Relaxed structures: amorphous SiO2/HfO2 with an oxide layer of 75% Ge and 25% Eu

Each slab has the added oxide between SiO2 below and HfO2 above. Learned potentials melted, quenched and relaxed it. DFT then relaxed only its middle, for up to 12 steps.

A slab (Eu2Ge6Hf24O111Si24), relaxed in r2SCAN:
167
Lattice="10.5 0 0 0 10.5 0 0 0 29" pbc="T T F"
O 4.412 6.795 5.176
O 7.144 5.593 5.277
O 6.762 8.245 5.316
O 9.366 8.758 5.324
O 7.743 0.365 5.51
O 1.712 7.989 5.506
O 1.966 5.513 5.712
Si 6.051 6.814 5.691
O 9.973 4.476 5.759
Si 2.872 6.86 5.897
Si 7.913 9.271 5.905
O 7.751 3.126 6.055
Si 8.308 4.665 6.081
Si 0.274 8.526 6.144
O 5.55 1.588 6.186
Si 7.18 1.645 6.385
Si 0.908 4.649 6.618
O 0.64 10.018 6.636
O 3.124 0.401 6.737
O 1.903 3.441 7.141
Si 4.538 0.977 7.304
O 5.881 6.712 7.303
O 10.245 7.582 7.344
O 8.402 5.485 7.478
O 3.268 7.054 7.475
Si 1.796 0.036 7.607
O 7.734 9.245 7.554
O 4.245 4.676 7.679
O 7.498 1.3 7.963
O 0.429 5.288 8.051
Si 4.544 6.226 8.061
Si 9.655 6.299 8.129
Si 3.195 3.532 8.153
O 5.365 10.351 8.154
O 4.045 2.17 8.262
O 1.057 1.199 8.501
Si 6.973 10.341 8.512
O 2.264 9.379 8.652
O 9.079 6.617 9.603
O 2.829 3.931 9.683
O 4.769 6.337 9.654
O 0.709 7.774 10.128
Si 1.781 8.965 10.136
O 7.102 10.204 10.088
Si 1.183 1.227 10.165
O 2.679 1.617 10.664
O 5.146 2.871 10.661
Si 9.759 7.495 10.773
O 1.004 10.228 10.767
O 10.474 2.021 10.851
Si 3.507 3.022 10.867
O 6.552 7.74 10.888
Si 5.576 6.464 11.053
O 2.968 8.489 11.117
O 8.93 8.815 11.155
Si 7.343 9.093 11.227
O 8.197 3.059 11.405
O 6.404 5.163 11.551
Ge 6.492 3.388 11.725
Si 9.72 2.935 11.949
O 0.108 4.301 11.887
O 9.905 6.741 12.188
O 4.509 6.775 12.235
O 3.198 3.574 12.336
O 1.953 6.299 12.347
Si 3.071 7.457 12.364
Si 0.509 5.654 12.629
O 6.918 9.731 12.662
O 6.136 2.619 13.22
O 9.886 2.41 13.536
O 6.701 7.25 13.766
O 2.912 8.284 13.771
O 2.874 0.726 13.94
Eu 4.148 2.7 14.004
O 8.086 4.688 13.974
O 0.408 5.37 14.236
Ge 6.638 8.937 14.189
Ge 6.759 5.654 14.459
O 5.146 4.882 14.565
Ge 3.437 9.71 14.634
Eu 0.755 0.969 14.94
O 5.173 9.612 14.905
Hf 9.389 3.75 15.214
O 10.132 7.742 15.248
O 7.884 9.265 15.348
Si 0.278 6.293 15.622
O 0.664 2.86 15.996
O 3.452 3.279 16.131
Si 9.258 8.818 16.116
O 2.51 9.964 16.126
O 6.778 5.909 16.228
O 9.625 5.385 16.33
O 10.12 10.162 16.287
O 8.124 2.813 16.364
O 1.685 6.351 16.376
Hf 4.787 4.866 16.558
O 8.786 8.07 17.515
Hf 2.034 3.204 17.593
O 5.741 3.589 17.683
Ge 7.433 2.969 17.974
O 3.273 4.9 17.983
O 5.243 6.239 18.046
O 1.3 1.28 18.127
Hf 7.328 6.593 18.1
O 3.288 8.093 18.129
O 0.812 8.216 18.134
Hf 2.098 9.801 18.088
O 6.522 1.176 18.232
O 6.381 8.556 18.236
O 0.757 4.671 18.265
Hf 2.003 6.484 18.427
O 7.946 4.657 18.527
Ge 7.118 10.08 18.784
O 8.829 2.506 19.058
O 3.47 2.796 19.205
O 3.677 10.315 19.204
O 8.789 10.09 19.324
Hf 4.715 8.009 19.518
Hf 9.924 8.236 19.524
Hf 10.313 1.278 19.578
Hf 4.804 1.437 19.636
Hf 9.782 4.693 19.583
Hf 4.71 4.796 19.587
O 8.775 6.612 19.601
O 3.468 6.41 19.995
O 0.779 9.964 20.01
O 0.594 3.018 20.145
O 0.695 6.51 20.054
O 6.111 6.485 20.119
O 5.946 3.102 20.154
O 6.01 10.045 20.166
O 4.805 1.264 21.721
O 10.059 1.263 21.697
O 4.804 4.763 21.719
O 10.058 4.762 21.696
O 4.804 8.263 21.72
O 10.058 8.262 21.697
O 2.087 1.256 21.906
O 7.332 1.265 21.904
O 2.086 4.758 21.903
O 7.332 4.763 21.905
O 2.087 8.259 21.906
O 7.33 8.264 21.907
Hf 0.973 3.007 22.182
Hf 6.217 3.013 22.202
Hf 0.972 6.508 22.182
Hf 6.217 6.512 22.202
Hf 0.973 10.008 22.184
Hf 6.217 10.014 22.201
Hf 3.552 1.257 23.303
Hf 8.809 1.262 23.284
Hf 3.551 4.757 23.301
Hf 8.809 4.761 23.284
Hf 3.553 8.257 23.303
Hf 8.808 8.262 23.284
O 2.405 3.007 23.719
O 4.848 3.011 23.678
O 7.663 3.014 23.72
O 10.103 3.009 23.652
O 2.404 6.507 23.72
O 4.848 6.509 23.677
O 7.663 6.512 23.718
O 10.102 6.513 23.651
O 2.404 10.007 23.724
O 4.848 10.011 23.676
O 7.661 10.015 23.719
O 10.1 10.012 23.652

A slab (Eu2Ge6Hf24O111Si24), relaxed in r2SCAN:
167
Lattice="10.5 0 0 0 10.5 0 0 0 29" pbc="T T F"
O 4.008 6.889 5.176
O 0.987 2.714 5.314
O 1.86 5.415 5.302
O 1.375 8.033 5.36
O 0.278 0.039 5.506
O 5.607 4.732 5.546
O 6.736 7.254 5.561
O 9.162 8.438 5.714
Si 2.464 6.873 5.772
O 5.872 1.86 5.897
Si 0.933 4.253 5.935
Si 5.41 6.345 5.87
O 9.908 4.815 6.041
Si 0.179 8.973 6.013
Si 1.073 1.298 6.165
O 6.916 9.828 6.159
O 2.594 0.757 6.387
Si 6.163 3.413 6.363
O 7.766 3.491 6.382
Si 7.649 8.38 6.351
Si 6.219 0.589 6.894
Si 8.824 4.387 7.181
O 2.664 7.051 7.392
O 1.383 4.031 7.465
O 5.21 6.527 7.468
O 4.829 0.07 7.59
O 0.377 8.959 7.611
O 0.527 1.597 7.695
Si 3.307 0.58 7.842
O 5.564 3.476 7.864
O 8.032 5.595 7.861
O 7.292 1.156 8.006
O 7.77 8.082 7.962
Si 3.836 6.4 8.319
Si 0.557 3.048 8.444
O 9.531 3.603 8.422
O 3.46 4.846 8.442
O 3.392 2.081 8.464
Si 4.21 3.451 8.728
O 2.446 10.055 8.804
Si 7.742 6.801 8.943
Si 1.094 9.219 9.049
Si 7.5 0.86 9.659
O 6.365 6.461 9.79
O 3.827 7.014 9.779
O 1.287 7.851 9.787
O 1.138 2.972 9.954
O 8.635 7.335 10.202
O 7.749 9.833 10.21
O 0.415 10.182 10.216
O 8.754 1.691 10.284
O 4.673 3.573 10.267
O 6.169 1.466 10.444
O 0.522 5.45 10.5
Si 5.18 7.023 10.703
O 7.355 3.711 11.038
O 5.128 8.61 11.033
Si 5.907 2.949 11.089
Si 0.71 4.021 11.132
Si 8.303 8.609 11.173
Eu 2.023 6.691 11.366
Si 8.572 2.715 11.55
Si 0.502 9.759 11.775
O 9.934 3.464 11.914
O 4.629 6.003 11.867
O 9.655 8.891 12.027
O 1.885 4.304 12.293
O 7.166 8.277 12.321
O 1.833 8.889 12.313
Si 5.697 9.038 12.509
O 5.414 3.216 12.639
O 0.469 0.604 12.702
O 8.13 2.01 12.915
O 5.905 0.043 12.968
Ge 5.082 4.862 13.187
O 4.525 8.428 13.47
O 2.175 6.808 13.84
O 6.339 5.754 13.912
Ge 2.816 8.483 13.875
Ge 2.178 4.044 14.028
Hf 7.26 0.822 14.183
Ge 1.195 0.956 14.229
O 2.24 2.318 14.15
O 3.79 4.655 14.331
O 8.371 9.867 14.524
O 2.275 10.079 14.637
O 8.625 6.249 15.065
O 1.206 4.78 15.312
Si 7.094 5.992 15.337
O 0.231 1.072 15.64
Ge 1.769 6.572 15.702
O 0.612 7.821 15.717
O 3.193 8.124 15.714
Eu 9.041 8.258 15.791
O 6.766 1.355 16.001
O 4.2 0.65 16.062
O 6.597 7.437 16.085
O 6.695 4.772 16.33
Ge 3.132 9.829 16.348
O 2.281 5.852 17.276
Hf 5.628 0.973 17.486
Hf 0.257 0.957 17.582
O 9.772 2.809 17.63
O 9.569 9.794 17.57
O 4.533 2.829 17.669
O 10.043 5.86 17.652
O 4.39 9.328 17.674
O 1.981 10.188 17.715
Hf 0.78 4.35 17.875
Hf 5.886 7.946 17.869
Hf 5.941 4.264 18.046
O 4.976 6.143 17.99
O 1.692 2.334 18.195
O 6.781 9.928 18.353
O 6.851 2.335 18.575
O 7.675 7.605 18.668
O 7.582 4.697 19.141
Hf 3.296 6.181 19.183
Hf 9.001 6.188 19.244
Hf 8.586 9.496 19.215
Hf 3.338 2.759 19.261
Hf 8.614 2.849 19.255
O 2.183 7.798 19.336
Hf 3.229 9.415 19.34
O 2.15 4.526 19.358
O 4.209 0.891 19.617
O 9.627 0.929 19.598
O 10.045 4.358 19.749
O 4.65 4.358 19.777
O 4.717 7.986 19.768
O 9.839 7.977 19.824
O 3.426 2.662 21.39
O 8.677 2.665 21.379
O 3.426 6.161 21.39
O 8.68 6.167 21.376
O 3.423 9.669 21.39
O 8.677 9.676 21.376
O 0.708 2.666 21.581
O 5.955 2.663 21.584
O 0.709 6.164 21.578
O 5.955 6.167 21.576
O 0.706 9.668 21.583
O 5.952 9.666 21.577
Hf 4.838 0.915 21.873
Hf 10.092 0.918 21.863
Hf 4.841 4.414 21.87
Hf 10.094 4.414 21.861
Hf 4.84 7.915 21.871
Hf 10.096 7.916 21.859
Hf 2.178 2.663 22.976
Hf 7.432 2.664 22.966
Hf 2.177 6.161 22.974
Hf 7.431 6.167 22.961
Hf 2.176 9.665 22.977
Hf 7.429 9.667 22.962
O 8.726 0.918 23.339
O 3.474 4.411 23.346
O 8.725 4.417 23.332
O 3.475 7.914 23.346
O 8.727 7.919 23.329
O 1.03 0.916 23.397
O 3.474 0.914 23.352
O 6.284 0.913 23.395
O 1.03 4.415 23.397
O 6.285 4.419 23.392
O 1.033 7.913 23.392
O 6.286 7.917 23.39

A slab (Eu2Ge6Hf24O111Si24), relaxed in r2SCAN:
167
Lattice="10.5 0 0 0 10.5 0 0 0 29" pbc="T T F"
O 7.545 0.778 5.107
O 10.329 0.141 5.223
O 1.851 8.677 5.335
O 4.796 1.503 5.451
O 2.276 0.732 5.601
O 6.737 3.185 5.619
O 2.401 5.958 5.553
Si 8.825 0.057 5.836
O 4.416 7.71 5.836
O 8.548 8.969 5.831
Si 6.364 1.635 5.864
Si 1.202 10.078 5.928
O 6.147 5.694 6.031
Si 2.773 7.508 5.989
O 2.776 3.269 6.111
Si 3.366 1.736 6.218
Si 2.027 4.667 6.521
O 0.393 4.509 6.567
Si 6.69 4.343 6.732
O 9.346 6.672 6.772
Si 5.548 6.995 6.793
Si 8.456 7.984 7.096
O 8.212 4.478 7.274
O 6.854 7.806 7.305
O 8.913 0.657 7.368
O 6.475 1.238 7.447
Si 9.656 5.201 7.383
O 0.888 9.844 7.519
O 2.497 7.604 7.588
O 3.584 1.217 7.734
O 5.593 3.934 7.874
O 2.55 5.073 8.009
O 4.798 6.534 8.153
Si 7.773 1.135 8.43
O 9.142 8.653 8.401
Si 3.217 6.475 8.499
Si 0.05 9.358 8.821
O 10.115 5.268 8.93
O 8.279 2.479 9.163
Si 3.822 1.171 9.306
Si 5.334 3.606 9.449
O 7.364 0.092 9.567
O 5.193 1.991 9.663
O 0.89 8.257 9.724
O 3.993 10.156 9.823
O 3.93 4.148 10.017
O 10.269 10.492 10.034
O 2.588 1.906 10.061
O 3.005 6.567 10.053
O 6.602 4.098 10.337
Si 10.397 4.95 10.483
Si 7.918 3.185 10.59
O 1.268 4.12 10.599
Si 2.675 3.37 10.758
O 9.163 4.065 11.09
Si 7.287 0.343 11.156
O 4.739 8.063 11.247
O 0.007 6.336 11.305
Si 0.844 7.734 11.279
Si 4.525 9.651 11.267
Si 3.601 6.946 11.507
O 7.53 1.93 11.596
Si 9.988 10.284 11.675
O 5.878 10.391 11.704
O 8.402 9.952 11.849
O 2.217 7.506 12.133
O 0.177 8.911 12.159
O 3.034 3.23 12.319
O 4.268 5.781 12.347
O 3.51 10.054 12.427
O 10.232 0.992 12.732
Ge 3.957 4.361 13.317
O 5.52 3.619 13.516
Si 3.838 10.179 14.016
O 4.996 0.796 14.255
O 8.26 3.18 14.292
Hf 6.381 2.166 14.373
O 2.325 0.175 14.482
Hf 9.635 1.734 14.511
O 0.886 2.853 14.75
O 3.151 4.662 14.761
O 7.961 0.531 14.915
O 3.938 8.835 14.862
Ge 1.778 1.505 15.441
O 7.067 8.392 15.84
O 0.278 0.599 15.929
Hf 8.323 4.337 16.113
O 6.819 5.689 16.129
Eu 1.607 4.599 16.226
O 9.935 5.481 16.209
O 6.415 2.857 16.262
Eu 2.241 8.889 16.28
Ge 7.538 9.993 16.287
O 3.11 1.811 16.491
O 9.225 2.514 16.582
O 2.707 6.73 16.59
O 6.091 0.19 16.989
Ge 6.675 7.136 17.024
Ge 6.229 1.785 17.656
O 8.65 10.061 17.692
O 0.595 7.907 17.838
O 3.68 9.821 17.834
O 1.177 2.544 17.908
Hf 9.943 1.278 18.01
O 4.061 4.784 18.025
O 5.182 7.404 18.044
O 8.382 4.729 18.102
Ge 3.562 6.441 18.06
O 7.915 7.409 18.276
O 1.105 10.479 18.285
Hf 2.781 1.149 18.403
O 1.083 5.209 18.36
Hf 9.891 6.258 18.371
O 4.816 2.02 18.648
O 7.595 1.966 18.729
O 2.979 7.544 19.364
Hf 4.434 9.012 19.489
Hf 0.978 8.861 19.566
Hf 8.266 8.959 19.609
O 9.89 2.442 19.667
Hf 8.178 3.641 19.727
Hf 1.094 3.687 19.679
Hf 4.386 3.749 19.733
O 2.748 2.428 19.924
O 9.82 7.63 19.936
O 6.342 9.627 19.963
O 6.293 4.451 20.119
O 9.812 10.157 20.079
O 9.803 4.936 20.174
O 2.85 10.1 20.173
O 2.81 4.879 20.273
O 1.067 3.628 21.802
O 4.568 3.628 21.799
O 8.07 3.63 21.797
O 1.06 8.879 21.794
O 4.569 8.878 21.794
O 8.079 8.88 21.794
O 1.067 0.907 21.988
O 4.568 0.903 21.99
O 8.07 0.906 21.985
O 1.065 6.154 21.99
O 4.566 6.153 21.991
O 8.067 6.156 21.986
Hf 2.814 5.039 22.284
Hf 6.317 5.04 22.281
Hf 9.815 5.037 22.282
Hf 2.815 10.292 22.277
Hf 6.32 10.291 22.276
Hf 9.818 10.287 22.279
Hf 1.067 2.372 23.384
Hf 4.568 2.375 23.381
Hf 8.07 2.373 23.379
Hf 1.064 7.626 23.378
Hf 4.567 7.625 23.378
Hf 8.069 7.625 23.377
O 2.813 8.919 23.745
O 6.32 8.918 23.746
O 2.817 1.226 23.805
O 6.319 1.226 23.804
O 9.817 1.222 23.806
O 2.817 3.668 23.757
O 6.319 3.667 23.752
O 9.813 3.665 23.755
O 2.816 6.479 23.806
O 6.317 6.478 23.804
O 9.814 6.474 23.806
O 9.818 8.917 23.757

A slab (Eu2Ge6Hf24O111Si24), relaxed in r2SCAN:
167
Lattice="10.5 0 0 0 10.5 0 0 0 29" pbc="T T F"
O 6.318 6.711 5.235
O 3.939 5.173 5.258
O 8.316 8.392 5.413
O 1.421 1.264 5.489
O 9.181 1.003 5.555
O 1.202 4.577 5.553
O 3.978 0.631 5.689
O 5.67 9.144 5.721
O 0.269 9.429 5.689
O 8.992 4.563 5.751
O 10.44 6.802 5.761
O 6.534 1.057 5.913
Si 5.37 5.598 5.926
Si 6.825 8.054 5.996
Si 0.126 0.5 6.072
O 6.305 4.277 6.083
Si 2.709 4.539 6.145
Si 9.786 8.22 6.12
Si 10.389 5.257 6.234
Si 5.329 0.082 6.364
Si 2.78 1.459 6.358
O 3.137 3.019 6.442
Si 7.97 1.132 6.636
Si 7.769 4.099 6.741
O 8.038 2.604 7.271
O 4.993 6.322 7.327
O 2.613 5.385 7.529
O 7.034 8.044 7.625
O 0.086 0.824 7.684
O 9.595 8.329 7.735
O 8.042 10.459 7.748
O 2.591 0.856 7.859
O 10.423 5.112 7.868
O 5.168 0.045 7.987
O 7.86 4.992 8.091
Si 8.206 8.943 8.313
Si 3.793 6.082 8.37
O 5.089 2.575 8.712
Si 1.27 0.757 8.785
Si 9.235 4.966 8.96
Si 4.94 1.038 9.274
O 1.38 9.711 9.29
O 4.767 5.206 9.374
O 3.246 7.177 9.431
O 2.958 3.586 9.829
Si 4.585 3.704 9.792
O 9.199 3.603 9.87
O 8.285 9.027 9.917
O 1.092 1.799 9.967
O 9.321 6.171 10.045
O 3.563 1.078 10.256
O 6.069 0.855 10.433
O 8.994 1.026 10.375
Si 2.495 2.279 10.634
Si 1.296 9.057 10.741
O 1.135 7.346 10.884
Si 8.955 2.505 11.04
Si 2.933 7.278 11.036
Si 8.929 10.051 11.003
O 5.182 3.259 11.222
O 2.798 8.892 11.371
O 10.477 9.646 11.363
Ge 10.178 6.379 11.555
Si 6.044 1.942 11.693
O 7.546 2.526 11.855
O 0.632 4.992 11.953
O 2.173 2.73 12.131
O 3.584 6.305 12.072
O 10.042 2.656 12.221
O 8.278 9.912 12.466
O 9.089 7.2 12.617
Si 0.837 3.522 12.675
O 5.377 1.269 12.988
Ge 9.037 8.722 13.617
O 2.28 0.376 13.843
O 5.305 7.6 13.832
O 0.279 8.86 13.827
Ge 4.066 6.382 13.893
O 1.017 3.655 14.222
O 4.875 4.851 14.267
Hf 4.083 0.911 14.446
O 2.449 6.536 14.563
Si 1.044 10.114 14.627
O 7.906 9.148 14.887
O 10.322 0.555 15.023
O 6.747 2.775 15.183
Eu 8.252 1.153 15.317
O 3.993 2.555 15.55
Ge 5.399 3.771 15.543
O 9.959 6.036 15.548
Hf 6.044 8.071 15.672
O 4.784 10.08 15.678
O 1.884 9.361 15.796
Hf 0.315 4.364 15.909
O 9.464 2.901 16.151
O 7.391 6.791 16.205
O 4.306 7.28 16.266
Hf 2.344 7.551 16.323
O 1.801 4.327 17.264
O 5.369 4.366 17.256
Hf 9.082 6.676 17.274
O 0.644 7.339 17.468
O 8.115 0.948 17.666
O 5.227 1.26 17.746
O 5.949 8.787 17.672
Eu 3.63 2.91 17.918
O 9.805 4.766 17.86
Hf 4.254 9.951 17.873
O 8.696 8.579 17.995
Hf 9.171 2.818 18.135
O 2.845 8.576 18.163
O 10.453 1.152 18.347
O 2.683 0.768 18.557
Ge 9.157 10.17 18.645
O 7.638 6.265 18.825
O 7.462 3.142 19.028
Hf 1.02 4.83 19.218
Hf 6.189 4.865 19.173
Hf 6.446 1.296 19.264
Hf 1.34 7.874 19.322
Hf 6.805 8.121 19.305
O 2.385 6.217 19.414
Ge 1.346 1.484 19.487
O 2.164 3.058 19.59
O 5.083 3.064 19.73
O 5.333 6.59 19.729
O 0.014 9.687 19.734
O 5.113 10.05 19.722
O 7.72 10.117 19.745
O 10.245 3.107 19.8
O 10.332 6.506 19.775
O 1.052 1.25 21.362
O 6.303 1.25 21.364
O 1.053 4.759 21.36
O 6.303 4.755 21.364
O 1.055 8.257 21.361
O 6.304 8.256 21.364
O 3.776 1.26 21.558
O 9.025 1.261 21.558
O 3.776 4.759 21.559
O 9.024 4.76 21.556
O 3.776 8.258 21.557
O 9.027 8.258 21.557
Hf 10.139 3.011 21.847
Hf 4.891 6.51 21.848
Hf 10.141 6.509 21.845
Hf 4.891 10.009 21.847
Hf 10.141 10.009 21.845
Hf 4.89 3.01 21.851
Hf 2.305 1.256 22.947
Hf 7.556 1.257 22.948
Hf 2.304 4.758 22.946
Hf 7.556 4.758 22.948
Hf 2.305 8.258 22.946
Hf 7.557 8.257 22.948
O 1.013 3.01 23.316
O 6.263 3.008 23.322
O 1.012 6.511 23.318
O 6.263 6.512 23.32
O 1.012 10.009 23.318
O 6.263 10.01 23.32
O 3.453 3.008 23.374
O 8.704 3.01 23.374
O 3.453 6.508 23.372
O 8.704 6.507 23.372
O 3.453 10.008 23.371
O 8.704 10.008 23.37

A slab (Eu2Ge6Hf24O111Si24), relaxed in r2SCAN:
167
Lattice="10.5 0 0 0 10.5 0 0 0 29" pbc="T T F"
O 1.486 5.811 5.032
O 1.448 0.438 5.326
O 2.027 2.975 5.288
O 0.643 8.482 5.389
O 9.312 0.175 5.707
O 3.98 1.221 5.704
Si 1.259 4.335 5.746
O 10.128 4.132 5.785
O 6.756 0.891 5.869
Si 1.515 7.2 5.941
O 5.111 9.277 5.95
Si 0.287 9.986 5.948
Si 2.407 1.551 6.022
O 3.102 7.544 6.155
Si 5.26 0.381 6.274
Si 8.188 0.898 6.681
Si 4.492 8.036 6.833
O 8.543 2.497 7.008
Si 9.067 4.085 7.041
O 7.865 5.227 6.962
O 5.612 6.841 7.029
O 1.867 4.511 7.249
O 0.76 6.857 7.348
O 0.387 9.993 7.571
O 2.063 1.444 7.652
Si 6.961 6.324 7.827
O 5.217 0.581 7.875
O 8.077 10.421 8.026
Si 0.943 5.465 8.169
O 10.018 4.666 8.292
O 7.754 7.709 8.26
O 4.125 8.691 8.29
Si 0.948 0.635 8.573
Si 7.735 9.165 9.027
Si 4.861 9.972 8.983
O 10.322 1.669 9.084
O 6.779 5.461 9.208
O 1.282 6.071 9.605
O 6.246 9.429 9.585
O 1.437 10.301 9.833
O 8.595 3.431 9.875
O 3.945 10.342 10.249
Si 10.034 2.742 10.261
Si 7.496 4.539 10.349
O 1.013 3.487 10.45
O 8.603 9.129 10.412
O 2.589 8.051 10.801
Si 2.563 9.671 10.777
O 6.25 3.764 11.025
Si 1.876 6.596 11.02
O 3.645 2.911 11.211
O 2.895 5.323 11.288
Si 2.306 3.814 11.393
O 8.364 5.453 11.364
O 9.727 2.085 11.692
Si 5.091 3.147 11.953
Si 8.494 9.174 12.048
O 2.188 10.28 12.232
O 0.921 6.604 12.293
O 5.526 1.704 12.486
O 7.092 9.778 12.624
O 9.656 10.146 12.629
O 8.74 7.708 12.687
Si 8.359 6.145 12.825
O 1.736 3.584 12.923
Si 9.503 1.208 13.021
O 4.849 4.243 13.161
O 6.794 6.096 13.241
O 4.741 9.749 13.39
Ge 6.484 0.682 13.539
O 4.292 6.861 13.567
O 8.07 1.544 13.713
Ge 3.087 10.392 13.693
Si 5.373 5.649 13.76
O 0.214 1.61 14.024
O 9.218 5.344 13.955
Si 1.56 2.488 14.132
O 2.842 1.504 14.283
Eu 0.964 5.755 14.297
Ge 4.437 8.346 14.523
O 2.825 9.063 14.842
O 5.696 0.827 15.131
O 1.425 3.511 15.355
O 5.555 5.445 15.384
O 0.443 7.551 15.561
O 2.713 5.971 15.923
O 5.457 8.195 15.875
O 8.067 7.149 16.021
Eu 8.468 4.481 16.098
O 9.101 9.96 16.075
Ge 9.426 8.243 16.16
O 4.041 3.227 16.349
Ge 4.102 4.973 16.345
Ge 5.452 2.035 16.427
O 6.864 3.001 16.422
O 9.744 2.603 16.927
O 0.046 5.233 16.872
Hf 6.383 7.093 17.284
Hf 1.031 3.487 17.357
Hf 1.378 6.961 17.494
Hf 9.255 0.805 17.553
O 4.873 1.012 17.771
O 4.781 5.676 17.802
O 10.159 8.21 17.799
O 2.54 8.518 17.831
O 7.498 5.36 17.911
O 1.944 1.749 17.966
O 7.561 1.079 18.398
O 2.236 4.973 18.355
O 5.129 8.296 18.531
Hf 3.879 9.857 18.525
O 7.624 8.089 18.56
O 10.396 0.294 19.087
O 0.402 3.319 19.444
O 0.496 6.694 19.491
O 5.688 3.48 19.555
Hf 4.211 4.931 19.648
Hf 9.434 8.152 19.655
Hf 1.393 1.427 19.769
Hf 7.326 4.865 19.783
Hf 6.475 1.61 19.868
O 5.548 10.275 20.041
O 5.853 6.226 20.07
Hf 6.354 8.466 20.129
O 2.785 10.413 20.113
Hf 1.223 4.979 20.183
O 8.008 3.027 20.369
O 2.893 3.35 20.356
O 2.958 6.255 20.418
O 8.446 6.543 20.389
O 8.184 9.636 20.392
O 4.568 1.317 21.946
O 9.815 1.326 21.934
O 4.572 4.819 21.944
O 9.816 4.824 21.938
O 4.572 8.312 21.949
O 9.819 8.321 21.939
O 2.041 1.312 22.13
O 7.287 1.327 22.138
O 2.041 4.811 22.132
O 7.289 4.829 22.143
O 2.045 8.31 22.137
O 7.29 8.323 22.141
Hf 3.157 3.063 22.424
Hf 8.403 3.076 22.423
Hf 3.159 6.56 22.427
Hf 8.405 6.575 22.427
Hf 3.158 10.063 22.429
Hf 8.402 10.076 22.421
Hf 0.568 1.314 23.518
Hf 5.819 1.322 23.532
Hf 0.569 4.812 23.522
Hf 5.818 4.822 23.534
Hf 0.57 8.312 23.523
Hf 5.82 8.319 23.536
O 1.717 3.061 23.945
O 4.525 3.071 23.901
O 9.775 3.072 23.894
O 1.714 6.559 23.946
O 4.522 6.563 23.909
O 9.773 6.57 23.9
O 1.712 10.062 23.946
O 4.521 10.069 23.907
O 9.772 10.075 23.892
O 6.968 3.073 23.954
O 6.967 6.575 23.96
O 6.964 10.073 23.951
